Relaxed structures: P63/mmc PtSn(10-11) on P63/mmc BN(0001)

3 cells of PtSn(10-11) on 15 of BN(0001), with [01-1-1] along [7-5-20]; the film is strained by +1.0% and −0.5% in the plane and −0.1% along its normal. The learned potential PET-MAD placed the film on the substrate, for up to three pairs of terminations. DFT then relaxed up to 6 Å on each side of the interface, with the rest of the substrate held and the rest of the film rigid, and the same atoms of each slab alone.

The interface (90 B, 90 N, 24 Pt and 24 Sn atoms), relaxed in r2SCAN+rVV10:
228
Lattice="-2.5023 8.6682 0 -8.758 -2.1671 0 0 0 43.2" pbc="T T F"
N -7.49 -1.444 6.838
B -8.741 -0.722 6.838
B -6.239 -0.722 6.838
B -3.737 -0.722 6.838
N -8.741 0.723 6.838
N -6.239 0.723 6.838
N -3.737 0.723 6.838
N -1.235 0.723 6.838
B -7.49 1.445 6.838
B -4.988 1.445 6.838
B -2.486 1.445 6.838
N -9.993 2.89 6.838
N -7.49 2.89 6.838
N -4.988 2.89 6.838
N -2.486 2.89 6.838
B -8.741 3.612 6.838
B -6.239 3.612 6.838
B -3.737 3.612 6.838
B -1.234 3.612 6.838
N -8.741 5.057 6.838
N -6.239 5.057 6.838
N -3.737 5.057 6.838
B -9.992 5.779 6.838
B -7.49 5.779 6.838
B -4.988 5.779 6.838
B -2.486 5.779 6.838
N -7.49 7.224 6.838
N -4.988 7.224 6.838
N -2.486 7.224 6.838
B -3.737 7.946 6.838
B -7.516 -1.454 10.161
N -8.768 -0.732 10.161
N -6.265 -0.732 10.161
N -3.763 -0.732 10.161
B -8.768 0.713 10.161
B -6.265 0.713 10.161
B -3.763 0.713 10.161
B -1.261 0.713 10.161
N -7.517 1.436 10.161
N -5.014 1.436 10.161
N -2.512 1.436 10.161
B -10.019 2.88 10.161
B -7.516 2.88 10.161
B -5.014 2.88 10.161
B -2.512 2.88 10.161
N -8.768 3.603 10.161
N -6.265 3.603 10.161
N -3.763 3.603 10.161
N -1.261 3.603 10.161
B -8.768 5.047 10.161
B -6.265 5.047 10.161
B -3.763 5.047 10.161
N -10.019 5.77 10.161
N -7.517 5.77 10.161
N -5.014 5.77 10.161
N -2.512 5.77 10.161
B -7.516 7.214 10.161
B -5.014 7.214 10.161
B -2.512 7.214 10.161
N -3.763 7.937 10.161
N -7.507 -1.445 13.53
B -8.758 -0.722 13.53
B -6.256 -0.722 13.53
B -3.753 -0.722 13.53
N -8.758 0.722 13.53
N -6.256 0.722 13.53
N -3.753 0.722 13.53
N -1.251 0.722 13.53
B -7.507 1.445 13.53
B -5.005 1.445 13.53
B -2.502 1.445 13.53
N -10.009 2.889 13.53
N -7.507 2.889 13.53
N -5.005 2.889 13.53
N -2.502 2.889 13.53
B -8.758 3.612 13.53
B -6.256 3.612 13.53
B -3.753 3.612 13.53
B -1.251 3.612 13.53
N -8.758 5.056 13.53
N -6.256 5.056 13.53
N -3.753 5.056 13.53
B -10.009 5.779 13.53
B -7.507 5.779 13.53
B -5.005 5.779 13.53
B -2.502 5.779 13.53
N -7.507 7.223 13.53
N -5.005 7.223 13.53
N -2.502 7.223 13.53
B -3.753 7.946 13.53
B -7.507 -1.445 16.765
N -8.758 -0.722 16.765
N -6.256 -0.722 16.765
N -3.753 -0.722 16.765
B -8.758 0.722 16.765
B -6.256 0.722 16.765
B -3.753 0.722 16.765
B -1.251 0.722 16.765
N -7.507 1.445 16.765
N -5.005 1.445 16.765
N -2.502 1.445 16.765
B -10.009 2.889 16.765
B -7.507 2.889 16.765
B -5.005 2.889 16.765
B -2.502 2.889 16.765
N -8.758 3.612 16.765
N -6.256 3.612 16.765
N -3.753 3.612 16.765
N -1.251 3.612 16.765
B -8.758 5.056 16.765
B -6.256 5.056 16.765
B -3.753 5.056 16.765
N -10.009 5.779 16.765
N -7.507 5.779 16.765
N -5.005 5.779 16.765
N -2.502 5.779 16.765
B -7.507 7.223 16.765
B -5.005 7.223 16.765
B -2.502 7.223 16.765
N -3.753 7.946 16.765
N -7.503 -1.444 20.087
B -8.754 -0.722 20.087
B -6.252 -0.722 20.087
B -3.749 -0.722 20.086
N -8.754 0.723 20.086
N -6.251 0.723 20.087
N -3.749 0.723 20.086
N -1.247 0.723 20.086
B -7.503 1.445 20.087
B -5 1.445 20.088
B -2.498 1.445 20.087
N -10.005 2.89 20.085
N -7.503 2.89 20.084
N -5 2.89 20.09
N -2.498 2.89 20.089
B -8.754 3.612 20.086
B -6.252 3.612 20.087
B -3.749 3.612 20.088
B -1.247 3.612 20.087
N -8.754 5.057 20.085
N -6.252 5.057 20.086
N -3.749 5.057 20.09
B -10.005 5.779 20.087
B -7.503 5.779 20.086
B -5.001 5.779 20.087
B -2.498 5.779 20.089
N -7.503 7.224 20.085
N -5 7.224 20.085
N -2.498 7.224 20.088
B -3.749 7.946 20.087
N -3.767 -0.706 23.342
N -8.773 3.626 23.342
B -7.526 -1.426 23.414
N -8.773 -0.706 23.398
N -6.271 -0.709 23.411
B -8.772 0.739 23.381
B -6.274 0.743 23.408
B -3.766 0.737 23.372
B -1.266 0.738 23.383
N -7.524 1.462 23.359
N -5.018 1.461 23.378
N -2.517 1.458 23.383
B -10.022 2.904 23.371
B -7.524 2.905 23.363
B -5.032 2.901 23.433
N -6.273 3.628 23.39
N -1.263 3.629 23.381
B -8.767 5.069 23.398
B -6.271 5.073 23.395
B -3.771 5.085 23.433
N -10.022 5.796 23.413
N -7.52 5.794 23.389
N -5.021 5.797 23.389
N -2.517 5.793 23.376
B -7.516 7.236 23.396
B -5.02 7.242 23.363
B -2.523 7.239 23.408
N -3.771 7.963 23.361
B -2.506 2.899 23.451
N -3.771 3.629 23.496
Pt -3.538 3.519 26.006
Pt -5.659 -0.063 26.089
Pt -10.254 4.977 26.086
Sn -7.727 1.123 27.083
Sn -5.604 4.711 27.078
Sn -3.557 8.343 27.084
Pt -1.49 2.335 27.312
Pt -8.145 3.782 27.296
Pt -6.069 7.376 27.294
Sn -4.054 1.418 27.514
Sn -1.978 5.016 27.515
Sn -8.642 6.465 27.515
Pt -8.264 -0.976 28.795
Pt -6.172 2.638 28.799
Pt -4.093 6.241 28.8
Sn -1.596 2.397 30.026
Sn -8.271 3.843 30.013
Sn -6.186 7.455 30.012
Pt -4.161 1.469 30.226
Pt -2.074 5.083 30.226
Pt -8.748 6.526 30.223
Sn -6.736 0.548 30.46
Sn -4.646 4.158 30.465
Sn -2.564 7.773 30.46
Pt -2.175 0.324 31.712
Pt -8.848 1.768 31.712
Pt -6.763 5.38 31.712
Sn -4.269 1.533 32.978
Sn -2.184 5.145 32.978
Sn -8.856 6.589 32.978
Pt -6.852 0.614 33.169
Pt -4.766 4.226 33.169
Pt -2.681 7.838 33.169
Sn -0.69 1.874 33.421
Sn -7.363 3.319 33.421
Sn -5.278 6.93 33.421
Pt -4.916 -0.505 34.745
Pt -2.831 3.107 34.745
Pt -9.504 4.551 34.745
Sn -7 0.701 35.953
Sn -4.915 4.313 35.953
Sn -2.83 7.924 35.953
Pt -0.694 1.874 36.065
Pt -7.367 3.318 36.065
Pt -5.281 6.93 36.065
Sn -3.265 0.952 36.356
Sn -9.938 2.397 36.356
Sn -7.853 6.008 36.356

The strained slab of P63/mmc PtSn(10-11) alone (24 Pt and 24 Sn atoms), relaxed in r2SCAN+rVV10:
48
Lattice="-2.5023 8.6682 0 -8.758 -2.1671 0 0 0 24" pbc="T T F"
Pt -5.688 -0.055 6.909
Pt -3.603 3.557 6.909
Pt -10.276 5.001 6.909
Sn -7.765 1.143 7.79
Sn -5.68 4.756 7.79
Sn -3.595 8.367 7.789
Pt -1.511 2.348 8.107
Pt -8.183 3.793 8.107
Pt -6.098 7.405 8.107
Sn -4.074 1.421 8.305
Sn -1.989 5.033 8.305
Sn -8.662 6.477 8.305
Pt -8.281 -0.966 9.574
Pt -6.196 2.645 9.574
Pt -4.111 6.257 9.574
Sn -1.616 2.409 10.807
Sn -8.289 3.853 10.807
Sn -6.204 7.465 10.807
Pt -4.187 1.485 11.017
Pt -2.102 5.097 11.017
Pt -8.774 6.542 11.017
Sn -6.766 0.567 11.231
Sn -4.681 4.178 11.231
Sn -2.595 7.79 11.231
Pt -2.196 0.335 12.497
Pt -8.869 1.78 12.497
Pt -6.784 5.392 12.497
Sn -4.29 1.545 13.763
Sn -2.205 5.156 13.763
Sn -8.878 6.601 13.763
Pt -6.873 0.626 13.954
Pt -4.788 4.238 13.954
Pt -2.703 7.849 13.954
Sn -0.712 1.886 14.206
Sn -7.384 3.33 14.206
Sn -5.299 6.942 14.206
Pt -4.938 -0.493 15.53
Pt -2.852 3.118 15.53
Pt -9.525 4.563 15.53
Sn -7.021 0.713 16.738
Sn -4.936 4.324 16.738
Sn -2.851 7.936 16.738
Pt -0.715 1.885 16.849
Pt -7.388 3.33 16.849
Pt -5.303 6.942 16.849
Sn -3.286 0.964 17.142
Sn -9.959 2.408 17.142
Sn -7.874 6.02 17.142

The interface (90 B, 90 N, 24 Pt and 24 Sn atoms), relaxed in r2SCAN+rVV10:
228
Lattice="-2.5023 8.6682 0 -8.758 -2.1671 0 0 0 43.2" pbc="T T F"
N -7.49 -1.444 6.523
B -8.741 -0.722 6.524
B -6.239 -0.722 6.524
B -3.737 -0.722 6.524
N -8.741 0.723 6.523
N -6.239 0.723 6.523
N -3.737 0.723 6.523
N -1.235 0.723 6.523
B -7.49 1.445 6.524
B -4.988 1.445 6.524
B -2.486 1.445 6.524
N -9.993 2.89 6.523
N -7.49 2.89 6.523
N -4.988 2.89 6.523
N -2.486 2.89 6.523
B -8.741 3.612 6.524
B -6.239 3.612 6.524
B -3.737 3.612 6.524
B -1.234 3.612 6.524
N -8.741 5.057 6.523
N -6.239 5.057 6.523
N -3.737 5.057 6.523
B -9.992 5.779 6.524
B -7.49 5.779 6.524
B -4.988 5.779 6.524
B -2.486 5.779 6.524
N -7.49 7.224 6.523
N -4.988 7.224 6.523
N -2.486 7.224 6.523
B -3.737 7.946 6.524
B -7.516 -1.454 9.847
N -8.768 -0.732 9.846
N -6.265 -0.732 9.846
N -3.763 -0.732 9.846
B -8.768 0.713 9.847
B -6.265 0.713 9.847
B -3.763 0.713 9.847
B -1.261 0.713 9.847
N -7.517 1.436 9.846
N -5.014 1.436 9.846
N -2.512 1.436 9.846
B -10.019 2.88 9.847
B -7.516 2.88 9.847
B -5.014 2.88 9.847
B -2.512 2.88 9.847
N -8.768 3.603 9.846
N -6.265 3.603 9.846
N -3.763 3.603 9.846
N -1.261 3.603 9.846
B -8.768 5.047 9.847
B -6.265 5.047 9.847
B -3.763 5.047 9.847
N -10.019 5.77 9.846
N -7.517 5.77 9.846
N -5.014 5.77 9.846
N -2.512 5.77 9.846
B -7.516 7.214 9.847
B -5.014 7.214 9.847
B -2.512 7.214 9.847
N -3.763 7.937 9.846
N -7.507 -1.445 13.215
B -8.758 -0.722 13.215
B -6.256 -0.722 13.215
B -3.753 -0.722 13.215
N -8.758 0.722 13.215
N -6.256 0.722 13.215
N -3.753 0.722 13.215
N -1.251 0.722 13.215
B -7.507 1.445 13.215
B -5.005 1.445 13.215
B -2.502 1.445 13.215
N -10.009 2.889 13.215
N -7.507 2.889 13.215
N -5.005 2.889 13.215
N -2.502 2.889 13.215
B -8.758 3.612 13.215
B -6.256 3.612 13.215
B -3.753 3.612 13.215
B -1.251 3.612 13.215
N -8.758 5.056 13.215
N -6.256 5.056 13.215
N -3.753 5.056 13.215
B -10.009 5.779 13.215
B -7.507 5.779 13.215
B -5.005 5.779 13.215
B -2.502 5.779 13.215
N -7.507 7.223 13.215
N -5.005 7.223 13.215
N -2.502 7.223 13.215
B -3.753 7.946 13.215
B -7.507 -1.445 16.451
N -8.758 -0.722 16.451
N -6.256 -0.722 16.451
N -3.753 -0.722 16.451
B -8.758 0.722 16.451
B -6.256 0.722 16.451
B -3.753 0.722 16.451
B -1.251 0.722 16.451
N -7.507 1.445 16.451
N -5.005 1.445 16.451
N -2.502 1.445 16.451
B -10.009 2.889 16.451
B -7.507 2.889 16.451
B -5.005 2.889 16.451
B -2.502 2.889 16.451
N -8.758 3.612 16.451
N -6.256 3.612 16.451
N -3.753 3.612 16.451
N -1.251 3.612 16.451
B -8.758 5.056 16.451
B -6.256 5.056 16.451
B -3.753 5.056 16.451
N -10.009 5.779 16.451
N -7.507 5.779 16.451
N -5.005 5.779 16.451
N -2.502 5.779 16.451
B -7.507 7.223 16.451
B -5.005 7.223 16.451
B -2.502 7.223 16.451
N -3.753 7.946 16.451
N -7.506 -1.433 19.773
B -8.757 -0.71 19.773
B -6.255 -0.71 19.773
B -3.753 -0.711 19.773
N -8.757 0.735 19.773
N -6.255 0.734 19.773
N -3.753 0.734 19.773
N -1.251 0.736 19.772
B -7.506 1.458 19.773
B -5.004 1.457 19.773
B -2.502 1.457 19.773
N -10.009 2.901 19.774
N -7.506 2.902 19.773
N -5.004 2.902 19.773
N -2.502 2.902 19.774
B -8.758 3.623 19.774
B -6.255 3.624 19.773
B -3.753 3.624 19.773
B -1.25 3.623 19.773
N -8.758 5.068 19.774
N -6.255 5.069 19.772
N -3.753 5.069 19.773
B -10.008 5.791 19.773
B -7.507 5.791 19.773
B -5.004 5.792 19.773
B -2.502 5.791 19.773
N -7.506 7.235 19.774
N -5.003 7.237 19.772
N -2.502 7.236 19.773
B -3.752 7.959 19.773
B -7.52 -1.418 23.069
N -8.769 -0.693 23.067
N -6.267 -0.695 23.07
N -3.764 -0.694 23.089
B -1.262 0.75 23.083
B -8.768 0.75 23.083
B -6.267 0.751 23.069
B -3.762 0.751 23.078
N -7.516 1.472 23.072
N -5.015 1.472 23.066
N -2.513 1.473 23.077
B -10.018 2.917 23.088
B -7.517 2.916 23.084
B -5.017 2.918 23.066
B -2.513 2.916 23.08
N -8.768 3.64 23.088
N -6.267 3.64 23.067
N -3.764 3.639 23.071
N -1.262 3.64 23.092
B -8.769 5.084 23.082
B -6.267 5.085 23.084
B -3.767 5.083 23.072
N -10.02 5.806 23.074
N -7.518 5.807 23.081
N -5.015 5.806 23.069
N -2.514 5.806 23.077
B -7.517 7.25 23.081
B -5.015 7.25 23.079
B -2.514 7.253 23.072
N -3.765 7.973 23.067
Sn -7.063 -1.026 26.462
Sn -4.978 2.588 26.452
Sn -2.893 6.198 26.474
Pt -0.889 0.22 26.696
Pt -7.557 1.664 26.695
Pt -5.469 5.286 26.699
Sn -3.351 -0.76 26.778
Sn -1.259 2.845 26.783
Sn -7.926 4.289 26.785
Pt -5.427 0.44 28.023
Pt -3.34 4.046 28.023
Pt -10.01 5.493 28.021
Sn -7.546 1.663 29.349
Sn -0.871 0.218 29.351
Sn -5.46 5.273 29.352
Pt -3.466 -0.693 29.56
Pt -1.381 2.919 29.563
Pt -8.054 4.364 29.564
Sn -3.958 1.998 29.764
Sn -1.871 5.609 29.767
Sn -8.544 7.056 29.765
Pt -8.161 -0.389 31.06
Pt -6.077 3.222 31.06
Pt -3.991 6.834 31.06
Sn -3.586 -0.624 32.296
Sn -1.501 2.988 32.296
Sn -8.174 4.433 32.296
Pt -4.077 2.065 32.507
Pt -1.991 5.677 32.507
Pt -8.664 7.122 32.507
Sn -6.651 1.146 32.737
Sn -4.566 4.758 32.737
Sn -2.481 8.37 32.737
Pt -2.081 0.914 33.983
Pt -8.754 2.359 33.983
Pt -6.669 5.971 33.983
Sn -6.28 -1.479 35.251
Sn -4.194 2.133 35.251
Sn -2.109 5.744 35.251
Pt -6.762 1.206 35.427
Pt -4.677 4.818 35.427
Pt -2.592 8.43 35.427
Sn -9.263 0.247 35.804
Sn -7.178 3.858 35.804
Sn -5.093 7.47 35.804
Pt -4.674 -0.004 36.677
Pt -2.588 3.608 36.677
Pt -9.261 5.053 36.677

The strained slab of P63/mmc PtSn(10-11) alone (24 Pt and 24 Sn atoms), relaxed in r2SCAN+rVV10:
48
Lattice="-2.5023 8.6682 0 -8.758 -2.1671 0 0 0 24" pbc="T T F"
Sn -7.035 -1.042 6.845
Sn -4.949 2.57 6.845
Sn -2.864 6.182 6.845
Pt -0.876 0.216 7.186
Pt -7.549 1.661 7.187
Pt -5.464 5.273 7.187
Sn -3.334 -0.772 7.259
Sn -1.249 2.839 7.259
Sn -7.922 4.284 7.259
Pt -5.426 0.437 8.488
Pt -3.341 4.049 8.488
Pt -10.014 5.494 8.488
Sn -0.864 0.214 9.825
Sn -7.537 1.659 9.825
Sn -5.452 5.27 9.825
Pt -3.464 -0.693 10.034
Pt -1.379 2.919 10.034
Pt -8.052 4.363 10.034
Sn -3.956 1.998 10.225
Sn -1.871 5.61 10.225
Sn -8.544 7.054 10.225
Pt -8.153 -0.393 11.528
Pt -6.068 3.218 11.527
Pt -3.982 6.83 11.528
Sn -3.576 -0.628 12.764
Sn -1.491 2.983 12.764
Sn -8.164 4.428 12.764
Pt -4.067 2.06 12.975
Pt -1.981 5.672 12.975
Pt -8.654 7.117 12.975
Sn -6.641 1.141 13.204
Sn -4.556 4.753 13.204
Sn -2.471 8.365 13.204
Pt -2.071 0.91 14.45
Pt -8.744 2.354 14.45
Pt -6.659 5.966 14.45
Sn -6.27 -1.484 15.719
Sn -4.184 2.128 15.719
Sn -2.099 5.74 15.719
Pt -6.752 1.201 15.895
Pt -4.667 4.813 15.895
Pt -2.582 8.425 15.895
Sn -9.254 0.242 16.272
Sn -7.168 3.854 16.272
Sn -5.083 7.465 16.272
Pt -4.664 -0.009 17.145
Pt -2.578 3.603 17.145
Pt -9.251 5.048 17.145
